Relaxed structures from a DFT study of gaseous VCl3(NHMe); name: trichloro(methylamido)vanadium

They can include metastable forms and fragments. An ion may have rearranged or come apart. Learned potentials proposed many of the starting structures.

The neutral form of VCl3(NHMe) (1 C, 3 Cl, 4 H, 1 N and 1 V atoms, doublet), relaxed in ωB97X-D3(BJ):
10
pbc="F F F"
V -1.057 0.217 -0.914
Cl -2.568 0.581 0.58
Cl -1.034 -1.785 -1.717
Cl -1.069 1.711 -2.458
C 0.939 -0.405 1.026
N 0.497 0.415 -0.088
H 1.107 0.212 1.914
H 1.862 -0.934 0.772
H 0.174 -1.146 1.265
H 1.15 1.134 -0.38

The cation of VCl3(NHMe) (1 C, 3 Cl, 4 H, 1 N and 1 V atoms, charge +1, singlet), relaxed in ωB97X-D3(BJ):
10
pbc="F F F"
V -1.016 0.294 -0.895
Cl -2.484 0.498 0.561
Cl -1.12 -1.626 -1.682
Cl -1.131 1.748 -2.342
C 0.934 -0.458 1.002
N 0.513 0.424 -0.09
H 1.123 0.148 1.891
H 1.844 -0.982 0.7
H 0.153 -1.186 1.22
H 1.184 1.141 -0.365

The anion of VCl3(NHMe) (1 C, 3 Cl, 4 H, 1 N and 1 V atoms, charge -1, triplet), relaxed in ωB97X-D3(BJ):
10
pbc="F F F"
V -1.135 0.164 0.856
Cl -1.102 1.846 2.409
Cl -1.203 -1.856 1.901
Cl -2.884 0.454 -0.571
C 1.075 -0.383 -1.017
N 0.504 0.43 0.032
H 2.03 -0.842 -0.723
H 0.389 -1.201 -1.258
H 1.242 0.181 -1.947
H 1.083 1.206 0.32

The neutral form of VCl2(NHMe) (1 C, 2 Cl, 4 H, 1 N and 1 V atoms, triplet), relaxed in ωB97X-D3(BJ):
9
pbc="F F F"
V -1.522 -0.026 0.482
Cl -2.717 1.639 -0.292
Cl -2.181 -2.022 1.099
C 1.178 -0.054 -0.565
N 0.266 0.249 0.529
H 0.619 -0.467 -1.409
H 1.925 -0.797 -0.267
H 1.694 0.845 -0.916
H 0.738 0.633 1.339

The cation of VCl2(NHMe) (1 C, 2 Cl, 4 H, 1 N and 1 V atoms, charge +1, doublet), relaxed in ωB97X-D3(BJ):
9
pbc="F F F"
V -1.48 -0.292 0.479
Cl -2.562 0.277 -1.209
Cl -2.328 -1.044 2.223
C 1.162 0.326 -0.616
N 0.273 -0.151 0.45
H 0.578 0.618 -1.487
H 1.852 -0.477 -0.886
H 1.729 1.183 -0.247
H 0.776 -0.441 1.293

The anion of VCl2(NHMe) (1 C, 2 Cl, 4 H, 1 N and 1 V atoms, charge -1, quartet), relaxed in ωB97X-D3(BJ):
9
pbc="F F F"
V -1.416 -0.029 0.88
Cl -2.317 -1.659 2.305
Cl -2.608 1.574 -0.352
C 1.063 0.059 -0.839
N 0.458 -0.054 0.471
H 0.282 0.248 -1.582
H 1.597 -0.854 -1.154
H 1.777 0.895 -0.914
H 1.164 -0.179 1.186
